Relaxed surfaces of NbGaAl2 (I4/mmm)

Miller indices refer to the conventional cell with roughly a = 3.8 Å, c = 8.6 Å. A slab's termination, or an adsorbate's site, needn't be the most stable one. Unless it was free, the lattice is the bulk crystal's, which may come from another functional.

A (112) slab (8 Al, 4 Ga and 4 Nb atoms), relaxed in RPBE:
16
Lattice="5.1668 0 0 0 5.4679 0 0 0 21.7396" pbc="T T F"
Ga 1.486 0 7.096
Al 4.042 1.415 7.408
Al 4.042 4.052 7.408
Nb 1.406 2.734 7.502
Nb 5.152 0 9.668
Al 2.551 1.361 9.691
Ga 5.127 2.734 9.745
Al 2.551 4.107 9.691
Ga 3.76 0 11.995
Al 1.17 1.373 12.049
Al 1.17 4.095 12.049
Nb 3.735 2.734 12.072
Nb 2.315 0 14.238
Al 4.845 1.319 14.332
Al 4.845 4.149 14.332
Ga 2.234 2.734 14.643

A (112) slab with H added as an adsorbate (16 Al, 8 Ga, 1 H and 8 Nb atoms), relaxed in RPBE with the first 16 atoms held:
33
Lattice="5.1668 5.4679 0 -5.1668 5.4679 0 0 0 21.7396" pbc="T T F"
Ga -3.681 5.468 5.846
Ga 1.486 5.468 5.846
Al -1.125 1.415 6.158
Al -1.125 4.052 6.158
Al -1.125 6.883 6.158
Al -1.125 9.52 6.158
Nb 1.406 2.734 6.252
Nb 1.406 8.202 6.252
Al -2.616 4.107 8.441
Al 2.551 4.107 8.441
Nb -0.015 5.468 8.418
Nb 5.152 5.468 8.418
Al -2.616 6.829 8.441
Al 2.551 6.829 8.441
Ga -0.039 2.734 8.495
Ga -0.039 8.202 8.495
Ga -1.422 5.467 10.74
Ga 3.757 5.467 10.741
Al 1.155 1.365 10.788
Nb -1.438 2.741 10.83
Al 1.153 4.11 10.775
Al 1.172 6.84 10.774
Al 1.152 9.552 10.788
Nb -1.439 8.193 10.855
Nb -2.821 5.51 13.017
Nb 2.297 5.49 12.963
Al -0.348 1.311 13.091
Al -0.341 4.155 13.098
Al -0.266 6.792 13.064
Al -0.317 9.619 13.097
Ga 2.069 2.783 13.292
Ga 2.246 8.232 13.416
H -1.749 6.54 14.224

A (112) slab with H added as an adsorbate (16 Al, 8 Ga, 1 H and 8 Nb atoms), relaxed in RPBE with the first 16 atoms held:
33
Lattice="5.1668 5.4679 0 -5.1668 5.4679 0 0 0 21.7396" pbc="T T F"
Ga -3.681 5.468 5.846
Ga 1.486 5.468 5.846
Al -1.125 1.415 6.158
Al -1.125 4.052 6.158
Al -1.125 6.883 6.158
Al -1.125 9.52 6.158
Nb 1.406 2.734 6.252
Nb 1.406 8.202 6.252
Al -2.616 4.107 8.441
Al 2.551 4.107 8.441
Nb -0.015 5.468 8.418
Nb 5.152 5.468 8.418
Al -2.616 6.829 8.441
Al 2.551 6.829 8.441
Ga -0.039 2.734 8.495
Ga -0.039 8.202 8.495
Ga -1.409 5.468 10.744
Ga 3.765 5.468 10.749
Al 1.155 1.378 10.799
Nb -1.441 2.742 10.841
Al 1.167 4.101 10.768
Al 1.167 6.835 10.768
Nb -1.441 8.194 10.841
Al 1.155 9.558 10.799
Nb -2.85 5.468 12.988
Nb 2.279 5.468 12.959
Al -0.337 1.309 13.102
Al -0.284 4.136 13.072
Al -0.284 6.8 13.072
Al -0.337 9.626 13.102
Ga 2.197 2.738 13.384
Ga 2.197 8.198 13.384
H -1.342 5.468 14.141

A (112) slab with N added as an adsorbate (16 Al, 8 Ga, 1 N and 8 Nb atoms), relaxed in RPBE with the first 16 atoms held:
33
Lattice="5.1668 5.4679 0 -5.1668 5.4679 0 0 0 21.7396" pbc="T T F"
Ga -3.681 5.468 5.846
Ga 1.486 5.468 5.846
Al -1.125 1.415 6.158
Al -1.125 4.052 6.158
Al -1.125 6.883 6.158
Al -1.125 9.52 6.158
Nb 1.406 2.734 6.252
Nb 1.406 8.202 6.252
Al -2.616 4.107 8.441
Al 2.551 4.107 8.441
Nb -0.015 5.468 8.418
Nb 5.152 5.468 8.418
Al -2.616 6.829 8.441
Al 2.551 6.829 8.441
Ga -0.039 2.734 8.495
Ga -0.039 8.202 8.495
Ga -1.399 5.461 10.729
Ga 3.771 5.468 10.746
Al 1.136 1.367 10.784
Al 1.162 4.091 10.801
Al 1.175 6.831 10.756
Nb -1.447 8.188 10.836
Al 1.15 9.549 10.818
Nb -1.42 2.746 10.857
Nb 2.314 5.518 12.975
Al -0.213 6.841 13.036
Al -0.331 4.231 13.094
Nb -2.875 5.571 13.058
Al -0.384 9.607 13.1
Al -0.437 1.344 13.255
Ga 2.249 2.961 13.499
Ga 2.251 8.279 13.454
N -3.89 6.804 14.132

A (112) slab with N added as an adsorbate (16 Al, 8 Ga, 1 N and 8 Nb atoms), relaxed in RPBE with the first 16 atoms held:
33
Lattice="5.1668 5.4679 0 -5.1668 5.4679 0 0 0 21.7396" pbc="T T F"
Ga -3.681 5.468 5.846
Ga 1.486 5.468 5.846
Al -1.125 1.415 6.158
Al -1.125 4.052 6.158
Al -1.125 6.883 6.158
Al -1.125 9.52 6.158
Nb 1.406 2.734 6.252
Nb 1.406 8.202 6.252
Al -2.616 4.107 8.441
Al 2.551 4.107 8.441
Nb -0.015 5.468 8.418
Nb 5.152 5.468 8.418
Al -2.616 6.829 8.441
Al 2.551 6.829 8.441
Ga -0.039 2.734 8.495
Ga -0.039 8.202 8.495
Ga -1.385 5.468 10.732
Ga 3.789 5.468 10.745
Al 1.11 1.392 10.756
Al 1.17 4.12 10.773
Al 1.17 6.815 10.773
Al 1.11 9.544 10.756
Nb -1.435 2.767 10.878
Nb -1.435 8.169 10.878
Nb 2.336 5.468 12.932
Nb -2.733 5.468 13.017
Al -0.344 1.309 13.165
Al -0.19 4.121 13.166
Al -0.19 6.815 13.166
Al -0.344 9.627 13.165
Ga 2.137 2.775 13.286
Ga 2.137 8.161 13.286
N -1.213 5.468 14.155

A (112) slab with N added as an adsorbate (16 Al, 8 Ga, 1 N and 8 Nb atoms), relaxed in RPBE with the first 16 atoms held:
33
Lattice="5.1668 5.4679 0 -5.1668 5.4679 0 0 0 21.7396" pbc="T T F"
Ga -3.681 5.468 5.846
Ga 1.486 5.468 5.846
Al -1.125 1.415 6.158
Al -1.125 4.052 6.158
Al -1.125 6.883 6.158
Al -1.125 9.52 6.158
Nb 1.406 2.734 6.252
Nb 1.406 8.202 6.252
Al -2.616 4.107 8.441
Al 2.551 4.107 8.441
Nb -0.015 5.468 8.418
Nb 5.152 5.468 8.418
Al -2.616 6.829 8.441
Al 2.551 6.829 8.441
Ga -0.039 2.734 8.495
Ga -0.039 8.202 8.495
Al 1.161 1.364 10.797
Nb -1.425 2.737 10.826
Al 1.15 4.083 10.751
Ga -1.392 5.479 10.755
Ga 3.784 5.476 10.789
Al 1.148 6.867 10.83
Nb -1.442 8.21 10.809
Al 1.185 9.574 10.754
Nb -2.869 5.464 12.976
Al -0.19 9.525 13.048
Al -0.298 4.178 13.078
Nb 2.38 5.516 13.075
Al -0.389 6.802 13.142
Al -0.235 1.331 13.237
Ga 2.23 2.732 13.397
Ga 2.307 8.328 13.555
N 3.28 6.694 14.267
